Relaxed structures from a DFT study of these cases:
- the reaction C3H9Si* + H2O → C3H10OSi + H* at a full inhibitor layer of (dimethylamino)trimethylsilane (bound by SiMe3(NMe2) + H* → SiC3H9* + C2H7N; 3.4 per nm²) on amorphous TiO2 with 4.1 OH per nm²
- the reaction C3H9OSi* + H2O → C3H10OSi + OH* at a full inhibitor layer of (dimethylamino)trimethylsilane (bound by SiMe3(NMe2) + H* → SiC3H9* + C2H7N; 3.4 per nm²) on amorphous TiO2 with 4.1 OH per nm²
- H2O adsorbed on a full inhibitor layer of (dimethylamino)trimethylsilane (bound by SiMe3(NMe2) + H* → SiC3H9* + C2H7N; 3.4 per nm²) on amorphous TiO2 with 4.1 OH per nm²

They can include metastable forms and reference structures, such as a clean host or a free molecule. Learned potentials proposed many of the starting structures, and made any amorphous part.

A slab (C15H48O76Si5Ti36), relaxed in r2SCAN+rVV10 with the first 47 atoms held:
180
Lattice="13 0 0 -6.5 11.2583 0 0 0 32.5" pbc="T T F"
O 7.145 3.862 6
O -3.152 5.491 6.403
O 4.19 3.112 6.476
O 3.922 0.177 6.751
Ti 8.773 4.061 6.781
O -2.293 8.465 6.923
O 9.6 2.466 7.042
Ti 5.65 3.967 7.07
Ti -2.344 6.75 7.476
Ti 3.905 1.723 7.724
O 5.365 5.664 7.66
Ti -2.189 10.043 7.885
O -0.652 6.258 7.987
Ti 9.406 1.253 8.396
O 8.118 4.448 8.43
O 4.618 8.38 8.356
O 4.009 11.092 8.418
O 5.609 2.754 8.466
O 7.615 0.843 8.588
O 2.293 1.978 8.579
O -0.467 9.516 8.633
O -3.709 9.711 8.83
Ti 5.281 6.845 9.042
O 4.681 0.531 9.054
O -3.212 6.684 9.059
O 7.301 7.459 9.077
O 1.489 4.777 9.332
O 6.505 10.214 9.358
Ti 4.756 9.804 9.48
Ti 6.247 1.338 9.596
Ti 8.244 5.801 9.605
Ti 0.101 5.889 9.558
Ti -5.105 9.102 9.731
O 9.809 2.031 9.945
O 3.756 6.204 9.909
Ti 1.299 1.832 10.098
Ti 0.307 9.35 10.187
O 2.165 9.78 10.227
O -0.526 1.768 10.281
O 6.402 5.481 10.282
O 0.693 7.411 10.531
Ti 2.87 4.807 10.566
O -1.097 5.112 10.661
O 4.293 3.589 10.766
O 5.373 8.192 10.752
O -0.17 11.157 10.923
O 1.778 0.325 10.963
O 6.784 2.585 11.062
Ti 10.977 1.405 11.205
O 8.904 5.043 11.151
O 1.808 3.074 11.345
O -1.378 8.971 11.254
O 4.441 10.671 11.292
Ti 5.803 4.253 11.443
O -4.339 8.821 11.428
Ti -2.453 4.943 11.837
Ti 2.692 10.101 11.955
O 8.89 0.706 12.059
O 10.769 3.065 12.099
O 1.919 5.522 12.083
Ti 1.486 7.287 12.31
Ti 5.071 7.482 12.339
Ti -2.773 8.59 12.34
O 4.634 5.583 12.43
O 3.115 8.079 12.361
O 0.935 9.362 12.437
O -2.439 6.761 12.548
Ti 7.582 1.816 12.605
Ti -0.698 10.485 12.651
O -2.668 10.668 12.726
Ti -4.382 11.241 12.7
O 6.801 6.954 12.955
O 11.815 1.161 13.131
Ti 1.776 3.287 13.199
O 6.251 3.912 13.328
O 6.427 0.708 13.491
O -5.683 10.239 13.524
O 2.02 1.543 13.585
O 5.367 8.834 13.588
O 8.524 2.818 13.761
O -2.269 4.725 13.795
Ti -1.546 2.972 13.908
O 0.537 6.953 13.941
O -1.257 9.122 13.902
Ti 5.368 10.74 13.902
O 0.179 3.613 13.956
Ti 7.268 8.286 14.046
O 3.434 10.433 13.958
O 3.203 3.916 14.143
H 0.251 6.033 14.063
O -3.834 8.139 14.072
Ti 4.717 4.834 14.197
Ti -2.982 6.416 14.424
Ti 7.594 3.972 14.888
O 8.47 5.526 14.991
O 4.402 6.414 15.014
Ti -0.493 8.337 15.304
H 4.693 1.276 15.44
O 1.243 9.061 15.444
O 10.854 2.467 15.53
O -1.662 6.828 15.52
H 2.475 0.15 15.634
Ti 2.748 9.978 15.619
O 5.743 11.036 15.604
O 5.783 4.133 15.745
O 6.742 7.947 15.757
H -4.321 9.728 16.135
H 6.238 1.02 16.256
Ti 5.063 7.497 16.329
C 5.22 1.39 16.391
O 8.129 3.049 16.366
O 3.935 8.891 16.446
C -4.447 10.774 16.415
H 0.526 2.457 16.48
H 2.748 3.272 16.457
O 9.07 0.268 16.578
Ti 9.544 2.013 16.714
O -1.091 9.171 16.792
Si 0.32 0.008 16.877
Si 5.162 3.148 16.984
H 4.727 0.73 17.109
C 3.391 3.661 17.245
C 0.309 1.807 17.329
H 3.272 4.746 17.285
H -3.834 10.929 17.308
H -2.702 5.465 17.564
H -0.647 2.109 17.753
O 5.033 6.71 17.951
H 1.075 1.98 18.09
H 8.629 5.225 18.09
H 0.938 7.299 18.114
H 3.035 3.26 18.197
H 6.379 9.2 18.184
H -0.64 6.527 18.321
C 6.234 10.273 18.329
O 10.026 2.45 18.412
C 9.661 5.3 18.439
Si -0.841 8.999 18.414
H 7.084 2.826 18.512
H 1.215 10.386 18.469
H 5.182 10.465 18.546
C 6.133 3.353 18.558
C -0.005 7.345 18.67
H -3.242 8.5 18.741
H 6.334 4.404 18.772
H 6.316 0.088 18.939
H 2.942 8.538 19.033
C 0.278 10.361 19.033
H -0.369 4.114 19.101
H -3.263 6.19 19.071
H 6.806 10.56 19.217
C -2.491 9.082 19.281
H -2.85 10.112 19.343
H 5.559 2.942 19.393
Si 10.177 3.793 19.404
H 9.947 0.99 19.598
H 2.652 5.376 19.646
Si 4.654 6.842 19.572
H 0.233 7.162 19.721
C -1.041 3.909 19.937
C 3.624 8.364 19.869
H 4.099 4.428 20.011
H 4.218 9.266 20.007
C 3.623 5.397 20.146
H 0.51 10.197 20.09
H 2.702 11.021 20.108
H 6.886 7.738 20.164
O 9.973 0.308 20.287
H -2.427 8.695 20.301
H -0.721 2.977 20.409
H 6.84 5.988 20.404
C 6.264 6.91 20.512
H 8.042 3.464 20.629
H -0.92 4.712 20.669
H 3.018 8.224 20.769
C 9.096 3.551 20.899
H 3.436 5.53 21.216
H 9.381 2.649 21.443
H 9.198 4.406 21.574
H 6.076 7.061 21.578

A slab (C15H48O76Si5Ti36), relaxed in r2SCAN+rVV10 with the first 47 atoms held:
180
Lattice="13 0 0 -6.5 11.2583 0 0 0 32.5" pbc="T T F"
O 7.145 3.862 6
O -3.152 5.491 6.403
O 4.19 3.112 6.476
O 3.922 0.177 6.751
Ti 8.773 4.061 6.781
O -2.293 8.465 6.923
O 9.6 2.466 7.042
Ti 5.65 3.967 7.07
Ti -2.344 6.75 7.476
Ti 3.905 1.723 7.724
O 5.365 5.664 7.66
Ti -2.189 10.043 7.885
O -0.652 6.258 7.987
Ti 9.406 1.253 8.396
O 8.118 4.448 8.43
O 4.618 8.38 8.356
O 4.009 11.092 8.418
O 5.609 2.754 8.466
O 7.615 0.843 8.588
O 2.293 1.978 8.579
O -0.467 9.516 8.633
O -3.709 9.711 8.83
Ti 5.281 6.845 9.042
O 4.681 0.531 9.054
O -3.212 6.684 9.059
O 7.301 7.459 9.077
O 1.489 4.777 9.332
O 6.505 10.214 9.358
Ti 4.756 9.804 9.48
Ti 6.247 1.338 9.596
Ti 8.244 5.801 9.605
Ti 0.101 5.889 9.558
Ti -5.105 9.102 9.731
O 9.809 2.031 9.945
O 3.756 6.204 9.909
Ti 1.299 1.832 10.098
Ti 0.307 9.35 10.187
O 2.165 9.78 10.227
O -0.526 1.768 10.281
O 6.402 5.481 10.282
O 0.693 7.411 10.531
Ti 2.87 4.807 10.566
O -1.097 5.112 10.661
O 4.293 3.589 10.766
O 5.373 8.192 10.752
O -0.17 11.157 10.923
O 1.778 0.325 10.963
O 6.784 2.585 11.064
Ti 10.977 1.408 11.206
O 8.907 5.042 11.151
O 1.806 3.078 11.341
O -1.378 8.97 11.25
O 4.439 10.673 11.292
Ti 5.804 4.252 11.444
O -4.338 8.814 11.426
Ti -2.451 4.942 11.839
Ti 2.69 10.106 11.954
O 8.884 0.709 12.059
O 10.768 3.064 12.105
O 1.917 5.518 12.086
Ti 1.483 7.288 12.311
Ti 5.065 7.481 12.337
Ti -2.771 8.589 12.338
O 4.633 5.581 12.428
O 3.113 8.079 12.361
O 0.934 9.363 12.437
O -2.435 6.759 12.549
Ti 7.579 1.821 12.614
Ti -0.699 10.486 12.649
O -2.668 10.67 12.721
Ti -4.38 11.249 12.699
O 6.798 6.952 12.946
O 11.815 1.161 13.137
Ti 1.774 3.304 13.194
O 6.253 3.909 13.331
O 6.424 0.708 13.493
O -5.685 10.24 13.51
O 2.015 1.556 13.572
O 5.366 8.835 13.584
O 8.523 2.812 13.779
O -2.269 4.725 13.799
Ti -1.546 2.971 13.918
O 0.531 6.955 13.937
O -1.26 9.119 13.894
Ti 5.373 10.739 13.904
O 0.178 3.615 13.96
Ti 7.272 8.285 14.031
O 3.436 10.439 13.955
O 3.205 3.917 14.143
H 0.247 6.035 14.06
O -3.832 8.138 14.069
Ti 4.718 4.836 14.196
Ti -2.981 6.416 14.425
Ti 7.596 3.974 14.9
O 8.469 5.529 14.991
O 4.396 6.42 15.005
Ti -0.504 8.346 15.308
O 1.235 9.06 15.447
H 4.782 1.287 15.464
O 10.866 2.467 15.545
O -1.666 6.832 15.526
H 2.507 0.303 15.583
Ti 2.735 9.988 15.609
O 5.775 11.031 15.605
O 6.75 7.947 15.742
O 5.785 4.152 15.751
H -4.2 9.833 15.951
H 6.294 1.054 16.348
Ti 5.062 7.514 16.309
C -4.371 10.847 16.315
C 5.267 1.416 16.436
O 8.14 3.067 16.387
O 3.945 8.917 16.42
H 2.748 3.219 16.453
O 9.065 0.277 16.565
H 0.469 2.435 16.634
Ti 9.549 2.017 16.727
O -1.117 9.198 16.775
Si -6.111 11.219 16.847
Si 5.163 3.181 17.002
H 4.751 0.759 17.138
C 3.375 3.656 17.229
H 3.226 4.738 17.224
H -3.75 10.955 17.209
C 0.298 1.717 17.438
H -2.774 5.455 17.586
H -0.667 1.95 17.888
O 5.008 6.768 17.948
H 6.754 9.049 18.034
H 8.571 5.179 18.137
H 0.874 7.34 18.126
H 1.065 1.879 18.201
H 3.025 3.285 18.195
C 6.439 10.074 18.243
O 10.049 2.425 18.426
H -0.705 6.575 18.358
Si -0.902 9.047 18.408
H 5.368 10.075 18.448
H 7.081 2.967 18.548
C 9.607 5.271 18.47
H 1.103 10.518 18.479
C 6.105 3.447 18.583
C -0.066 7.397 18.687
H -3.302 8.494 18.665
H 6.249 4.509 18.791
H 2.853 8.632 18.822
H 6.162 0.139 18.98
C 0.171 10.433 19.043
H -0.381 4.133 19.053
H -3.322 6.157 19.107
H 6.972 10.383 19.149
C -2.582 9.096 19.224
H -2.966 10.118 19.274
H 5.544 3.012 19.416
Si 10.18 3.772 19.417
Si 4.533 6.968 19.539
H 2.563 5.45 19.553
H 10.565 1.014 19.685
H 0.181 7.233 19.739
C 3.453 8.476 19.722
C -1.033 3.961 19.911
H 3.989 9.405 19.92
H 4.019 4.556 20.01
C 3.507 5.513 20.099
H 0.435 10.263 20.091
H 11.838 0.335 20.163
H -2.539 8.713 20.247
H 6.713 7.914 20.251
O 10.943 0.543 20.443
H -0.684 3.071 20.438
H 6.681 6.165 20.498
H -0.924 4.814 20.587
C 6.085 7.079 20.567
H 2.759 8.323 20.554
H 8.079 3.366 20.68
C 9.135 3.482 20.928
H 3.262 5.662 21.156
H 9.467 2.586 21.456
H 9.225 4.33 21.614
H 5.833 7.233 21.62

A slab (C15H46O75Si5Ti36), relaxed in r2SCAN+rVV10 with the first 47 atoms held:
177
Lattice="13 0 0 -6.5 11.2583 0 0 0 32.5" pbc="T T F"
O 7.145 3.862 6
O -3.152 5.491 6.403
O 4.19 3.112 6.476
O 3.922 0.177 6.751
Ti 8.773 4.061 6.781
O -2.293 8.465 6.923
O 9.6 2.466 7.042
Ti 5.65 3.967 7.07
Ti -2.344 6.75 7.476
Ti 3.905 1.723 7.724
O 5.365 5.664 7.66
Ti -2.189 10.043 7.885
O -0.652 6.258 7.987
Ti 9.406 1.253 8.396
O 8.118 4.448 8.43
O 4.618 8.38 8.356
O 4.009 11.092 8.418
O 5.609 2.754 8.466
O 7.615 0.843 8.588
O 2.293 1.978 8.579
O -0.467 9.516 8.633
O -3.709 9.711 8.83
Ti 5.281 6.845 9.042
O 4.681 0.531 9.054
O -3.212 6.684 9.059
O 7.301 7.459 9.077
O 1.489 4.777 9.332
O 6.505 10.214 9.358
Ti 4.756 9.804 9.48
Ti 6.247 1.338 9.596
Ti 8.244 5.801 9.605
Ti 0.101 5.889 9.558
Ti -5.105 9.102 9.731
O 9.809 2.031 9.945
O 3.756 6.204 9.909
Ti 1.299 1.832 10.098
Ti 0.307 9.35 10.187
O 2.165 9.78 10.227
O -0.526 1.768 10.281
O 6.402 5.481 10.282
O 0.693 7.411 10.531
Ti 2.87 4.807 10.566
O -1.097 5.112 10.661
O 4.293 3.589 10.766
O 5.373 8.192 10.752
O -0.17 11.157 10.923
O 1.778 0.325 10.963
O 6.778 2.585 11.074
Ti 10.978 1.403 11.2
O 8.901 5.042 11.151
O 1.815 3.072 11.343
O -1.378 8.97 11.253
O 4.438 10.673 11.29
O -4.34 8.807 11.424
Ti 5.802 4.254 11.451
Ti -2.456 4.943 11.835
Ti 2.687 10.109 11.956
O 8.876 0.708 12.063
O 10.751 3.061 12.098
O 1.926 5.517 12.084
Ti 1.485 7.285 12.306
Ti 5.069 7.487 12.339
Ti -2.775 8.585 12.338
O 4.632 5.589 12.439
O 3.115 8.078 12.365
O 0.935 9.36 12.438
O -2.439 6.757 12.546
Ti 7.568 1.816 12.625
Ti -0.701 10.48 12.652
O -2.67 10.662 12.726
Ti -4.376 11.257 12.701
O 6.802 6.955 12.953
O 11.839 1.165 13.107
Ti 1.792 3.302 13.197
O 6.244 3.914 13.345
O 6.412 0.703 13.504
O -5.674 10.242 13.508
O 2.03 1.555 13.593
O 5.375 8.839 13.584
O 8.503 2.799 13.803
O -2.272 4.721 13.792
Ti -1.534 2.972 13.889
O 0.187 3.635 13.923
O 0.51 6.926 13.912
O -1.252 9.115 13.902
O 3.445 10.435 13.939
Ti 5.377 10.749 13.885
H 0.23 6.003 14.023
Ti 7.279 8.291 14.031
O -3.827 8.139 14.068
O 3.208 3.927 14.168
Ti 4.722 4.851 14.207
Ti -2.984 6.41 14.424
Ti 7.596 3.974 14.928
O 8.471 5.531 14.999
O 4.404 6.427 15.041
Ti -0.49 8.311 15.295
O 1.264 8.984 15.418
O 10.857 2.43 15.488
O -1.668 6.813 15.527
H 4.39 1.463 15.579
Ti 2.735 9.959 15.585
H -3.955 10.932 15.633
O 5.779 11.076 15.575
O 6.758 7.964 15.747
O 5.795 4.179 15.774
H 1.124 2.358 16.045
H 5.977 1.105 16.271
Ti 5.082 7.542 16.323
O 8.157 3.087 16.418
O 3.976 8.952 16.436
O 8.985 0.253 16.493
C 4.996 1.539 16.486
H -4.522 9.49 16.496
C -4.477 10.578 16.523
H 2.747 3.881 16.574
Ti 9.543 1.97 16.67
Si 0.375 0.136 16.807
O -1.063 9.151 16.789
C 0.642 1.964 16.94
H -0.28 2.518 17.109
Si 5.122 3.3 17.062
H 4.525 0.91 17.246
C 3.443 4.031 17.397
H -3.845 10.848 17.374
H 3.518 5.098 17.601
H 1.311 2.149 17.784
H -2.604 5.329 17.841
O 5.094 6.864 17.999
H 1.013 7.285 18.023
O 10.17 2.265 18.329
H 3.018 3.559 18.287
H -0.536 6.48 18.298
H 8.765 5.053 18.448
Si -0.801 8.945 18.407
H 6.008 9.669 18.351
C 6.118 10.754 18.376
H 7.071 2.849 18.532
H 1.181 10.446 18.509
H 5.134 11.199 18.541
C 6.158 3.437 18.603
C 0.094 7.312 18.619
C 9.818 5.079 18.737
H 6.428 4.474 18.812
H -3.15 8.248 18.754
H 6.207 0.049 18.935
C 0.235 10.357 19.047
H -0.212 3.891 19.121
H -6.248 11.005 19.231
H 2.696 8.414 19.257
C -2.451 8.903 19.279
H -2.898 9.899 19.328
H 5.578 3.061 19.451
Si 10.366 3.455 19.47
H -3.047 5.895 19.453
H 4.032 9.539 19.471
Si 4.773 7.138 19.61
H 0.379 7.134 19.66
C 3.621 8.591 19.81
C -0.831 3.528 19.943
H 2.894 5.554 19.956
H 6.978 8.221 19.995
H 0.465 10.223 20.108
H -0.462 2.541 20.231
H 4.432 4.744 20.275
H -2.348 8.537 20.304
C 3.892 5.684 20.378
H 7.038 6.499 20.367
C 6.42 7.398 20.447
H 8.274 2.937 20.691
H -0.684 4.201 20.792
H 3.353 8.695 20.866
C 9.333 2.995 20.951
H 9.634 2.022 21.346
H 3.773 5.885 21.447
H 6.292 7.622 21.509
H 9.443 3.731 21.751

A slab (C12H38O75Si4Ti36), relaxed in r2SCAN+rVV10 with the first 47 atoms held:
165
Lattice="13 0 0 -6.5 11.2583 0 0 0 32.5" pbc="T T F"
O 7.145 3.862 6
O -3.152 5.491 6.403
O 4.19 3.112 6.476
O 3.922 0.177 6.751
Ti 8.773 4.061 6.781
O -2.293 8.465 6.923
O 9.6 2.466 7.042
Ti 5.65 3.967 7.07
Ti -2.344 6.75 7.476
Ti 3.905 1.723 7.724
O 5.365 5.664 7.66
Ti -2.189 10.043 7.885
O -0.652 6.258 7.987
Ti 9.406 1.253 8.396
O 8.118 4.448 8.43
O 4.618 8.38 8.356
O 4.009 11.092 8.418
O 5.609 2.754 8.466
O 7.615 0.843 8.588
O 2.293 1.978 8.579
O -0.467 9.516 8.633
O -3.709 9.711 8.83
Ti 5.281 6.845 9.042
O 4.681 0.531 9.054
O -3.212 6.684 9.059
O 7.301 7.459 9.077
O 1.489 4.777 9.332
O 6.505 10.214 9.358
Ti 4.756 9.804 9.48
Ti 6.247 1.338 9.596
Ti 8.244 5.801 9.605
Ti 0.101 5.889 9.558
Ti -5.105 9.102 9.731
O 9.809 2.031 9.945
O 3.756 6.204 9.909
Ti 1.299 1.832 10.098
Ti 0.307 9.35 10.187
O 2.165 9.78 10.227
O -0.526 1.768 10.281
O 6.402 5.481 10.282
O 0.693 7.411 10.531
Ti 2.87 4.807 10.566
O -1.097 5.112 10.661
O 4.293 3.589 10.766
O 5.373 8.192 10.752
O -0.17 11.157 10.923
O 1.778 0.325 10.963
O 6.785 2.581 11.069
O 8.9 5.039 11.149
Ti 10.976 1.418 11.202
O -1.387 8.968 11.245
O 1.81 3.078 11.337
O 4.436 10.686 11.294
Ti 5.809 4.245 11.443
O -4.361 8.826 11.446
Ti -2.457 4.951 11.837
Ti 2.676 10.123 11.958
O 8.864 0.722 12.061
O 10.752 3.075 12.105
O 1.932 5.507 12.09
Ti 1.494 7.285 12.3
Ti 5.081 7.478 12.335
Ti -2.773 8.596 12.336
O 4.66 5.576 12.433
O 3.121 8.066 12.361
O 0.932 9.355 12.429
Ti 7.568 1.838 12.642
O -2.46 6.764 12.551
Ti -0.7 10.491 12.648
Ti 2.133 0.027 12.711
O -2.665 10.673 12.726
O 6.814 6.984 12.967
O 11.812 1.176 13.122
Ti 1.795 3.339 13.193
O 6.27 3.884 13.337
O 6.414 0.711 13.503
O 5.387 8.882 13.527
O 2.068 1.592 13.572
O -5.671 10.313 13.58
O 8.525 2.788 13.837
O -2.274 4.738 13.8
Ti -1.536 2.994 13.911
O 0.19 3.646 13.929
O 0.512 6.913 13.901
O -1.238 9.111 13.884
O 3.405 10.399 13.9
Ti 5.333 10.753 13.85
H 0.224 5.992 14.004
Ti 7.307 8.359 14.003
O -3.817 8.161 14.083
O 3.208 3.964 14.171
Ti 4.756 4.826 14.197
Ti -2.996 6.42 14.436
Ti 7.612 3.949 14.97
O 8.465 5.527 15.028
O 4.521 6.431 15.002
Ti -0.464 8.306 15.272
H 4.331 1.473 15.449
O 1.313 8.951 15.4
O 10.888 2.469 15.521
O -1.665 6.831 15.52
Ti 2.777 9.92 15.583
O 5.493 11.067 15.612
O 6.777 8.156 15.737
O 5.78 4.105 15.771
H 5.798 10.376 16.215
H 5.829 0.984 16.252
Ti 5.165 7.526 16.311
C 4.867 1.48 16.403
O 8.182 3.067 16.447
O 8.966 0.218 16.455
O 3.998 8.881 16.48
H 2.674 3.822 16.573
Ti 9.566 1.923 16.666
O -1.01 9.187 16.744
Si 5.055 3.219 17.032
H 4.289 0.87 17.103
C 3.382 3.965 17.389
H 3.449 5.031 17.613
H -2.364 5.217 17.616
O 5.361 6.781 17.938
O 10.152 2.163 18.34
H 2.971 3.472 18.276
H 9.015 5.026 18.292
H -0.309 6.649 18.343
H 1.148 7.654 18.336
Si -0.882 9.071 18.385
C 10.08 5.025 18.539
H -3.145 8.118 18.521
H 6.947 2.654 18.556
C 6.092 3.327 18.576
H -0.07 3.459 18.558
H 0.937 10.744 18.563
H 6.462 4.345 18.705
C 0.145 7.551 18.762
H 5.872 0.228 18.886
H -3.173 9.84 18.905
C -2.615 8.912 19.054
C -0.029 10.589 19.051
H -2.733 5.864 19.215
H 5.774 9.61 19.225
Si 10.592 3.419 19.334
H 4.041 9.278 19.261
H 5.476 3.077 19.445
C -0.556 3.351 19.531
Si 5.357 7.187 19.551
H 7.814 7.364 19.717
C 4.999 9.01 19.711
H 0.259 7.396 19.838
H 3.053 6.37 19.945
H -0.237 2.399 19.961
H -2.63 8.677 20.121
H 0.146 10.497 20.126
H -0.19 4.155 20.176
H 7.289 5.762 20.235
H 4.237 5.109 20.293
C 7.039 6.823 20.264
C 4.033 6.178 20.387
H 8.625 3.205 20.81
H 4.972 9.305 20.763
C 9.708 3.178 20.956
H 7.084 7.146 21.308
H 9.96 2.214 21.404
H 3.972 6.415 21.452
H 9.969 3.962 21.671

A slab (C12H38O75Si4Ti36), relaxed in r2SCAN+rVV10 with the first 47 atoms held:
165
Lattice="13 0 0 -6.5 11.2583 0 0 0 32.5" pbc="T T F"
O 7.145 3.862 6
O -3.152 5.491 6.403
O 4.19 3.112 6.476
O 3.922 0.177 6.751
Ti 8.773 4.061 6.781
O -2.293 8.465 6.923
O 9.6 2.466 7.042
Ti 5.65 3.967 7.069
Ti -2.344 6.75 7.476
Ti 3.905 1.723 7.724
O 5.365 5.664 7.66
Ti -2.189 10.043 7.885
O -0.652 6.258 7.987
Ti 9.406 1.253 8.396
O 8.118 4.448 8.43
O 4.618 8.38 8.356
O 4.009 11.092 8.418
O 5.609 2.754 8.466
O 7.615 0.843 8.588
O 2.293 1.978 8.579
O -0.467 9.516 8.633
O -3.709 9.711 8.83
Ti 5.281 6.845 9.042
O 4.681 0.531 9.054
O -3.212 6.684 9.059
O 7.301 7.459 9.077
O 1.489 4.777 9.332
O 6.505 10.214 9.358
Ti 4.756 9.804 9.48
Ti 6.247 1.338 9.596
Ti 8.244 5.801 9.605
Ti 0.102 5.889 9.558
Ti -5.104 9.102 9.731
O 9.808 2.031 9.945
O 3.756 6.204 9.909
Ti 1.299 1.832 10.098
Ti 0.307 9.35 10.187
O 2.165 9.78 10.227
O -0.526 1.768 10.281
O 6.402 5.481 10.282
O 0.693 7.411 10.531
Ti 2.87 4.807 10.566
O -1.097 5.112 10.661
O 4.293 3.589 10.766
O 5.373 8.192 10.752
O -0.17 11.157 10.923
O 1.778 0.325 10.963
O 6.786 2.581 11.075
Ti 10.975 1.415 11.201
O 8.905 5.043 11.152
O -1.382 8.968 11.245
O 1.814 3.075 11.34
O 4.441 10.684 11.304
Ti 5.81 4.245 11.443
O -4.346 8.812 11.431
Ti -2.455 4.954 11.839
Ti 2.666 10.126 11.959
O 8.859 0.732 12.055
O 10.749 3.075 12.105
O 1.928 5.508 12.088
Ti 1.496 7.286 12.302
Ti 5.085 7.471 12.337
Ti -2.771 8.593 12.333
O 4.658 5.571 12.435
O 3.117 8.068 12.351
O 0.93 9.359 12.429
O -2.434 6.758 12.558
Ti -0.702 10.493 12.647
Ti 2.127 0.02 12.709
Ti 7.57 1.845 12.655
O -2.669 10.671 12.718
O 6.822 6.983 12.937
O 11.816 1.179 13.116
Ti 1.79 3.327 13.193
O 6.284 3.89 13.336
O 6.411 0.716 13.501
O -5.684 10.286 13.534
O 2.045 1.581 13.582
O 5.368 8.839 13.578
O -2.294 4.72 13.816
Ti 5.328 10.738 13.814
O 8.533 2.766 13.879
Ti -1.546 2.994 13.904
O 0.173 3.639 13.921
O 0.531 6.932 13.924
O -1.245 9.12 13.887
O 3.395 10.407 13.883
H 0.238 6.014 14.031
Ti 7.304 8.34 14.006
O -3.808 8.163 14.07
O 3.204 3.951 14.163
Ti 4.75 4.824 14.202
Ti -2.994 6.43 14.433
Ti 7.608 3.968 14.966
O 8.453 5.543 15
O 4.504 6.418 15.005
Ti -0.47 8.32 15.278
O 1.277 9.018 15.391
H 4.38 1.438 15.5
O 10.959 2.385 15.549
O -1.663 6.826 15.517
Ti 2.758 9.965 15.571
O 5.494 11.089 15.562
O 6.809 8.066 15.723
H 11.902 0.777 15.789
O 5.778 4.099 15.767
H 5.893 1 16.302
Ti 5.146 7.57 16.278
O 3.936 8.889 16.431
O 8.968 0.275 16.455
C 4.919 1.474 16.451
O 8.201 3.147 16.477
H 2.672 3.75 16.56
Ti 9.55 1.973 16.681
O -1.03 9.164 16.768
Si 5.065 3.229 17.045
H 4.36 0.859 17.162
C 3.374 3.948 17.37
H 3.416 5.025 17.541
H -2.425 5.272 17.681
O 5.266 6.83 17.912
H 1.178 7.593 18.227
O 10.181 2.186 18.34
H 2.971 3.49 18.279
H -0.289 6.608 18.347
H -0.036 3.502 18.38
Si -0.825 9.041 18.402
H 9.014 5.028 18.469
H 1.021 10.696 18.493
H 6.962 2.742 18.592
C 6.09 3.394 18.592
C -2.905 5.038 18.636
H 6.433 4.424 18.706
C 0.204 7.509 18.722
H -3.084 8.103 18.675
H 5.986 0.191 18.915
H -3.081 9.831 19.024
C 0.082 10.543 19.033
H 5.227 9.704 19.108
C -2.521 8.903 19.161
H 3.563 9.142 19.226
Si 10.689 3.416 19.337
H -2.68 5.857 19.324
C -0.448 3.37 19.385
H 5.473 3.145 19.461
Si 5.144 7.251 19.517
C 4.565 9.019 19.644
H -0.083 2.416 19.774
H 0.393 7.365 19.79
H 7.568 7.679 19.763
H 2.926 6.198 19.856
H -0.045 4.168 20.014
H 0.319 10.433 20.095
H -2.479 8.69 20.232
H 4.222 5.074 20.274
H 7.179 6.029 20.256
C 3.908 6.117 20.329
C 6.831 7.064 20.285
H 4.533 9.335 20.69
H 8.851 3.148 20.958
C 9.942 3.113 21.015
H 6.814 7.38 21.332
H 10.225 2.131 21.401
H 3.791 6.377 21.385
H 10.265 3.866 21.737
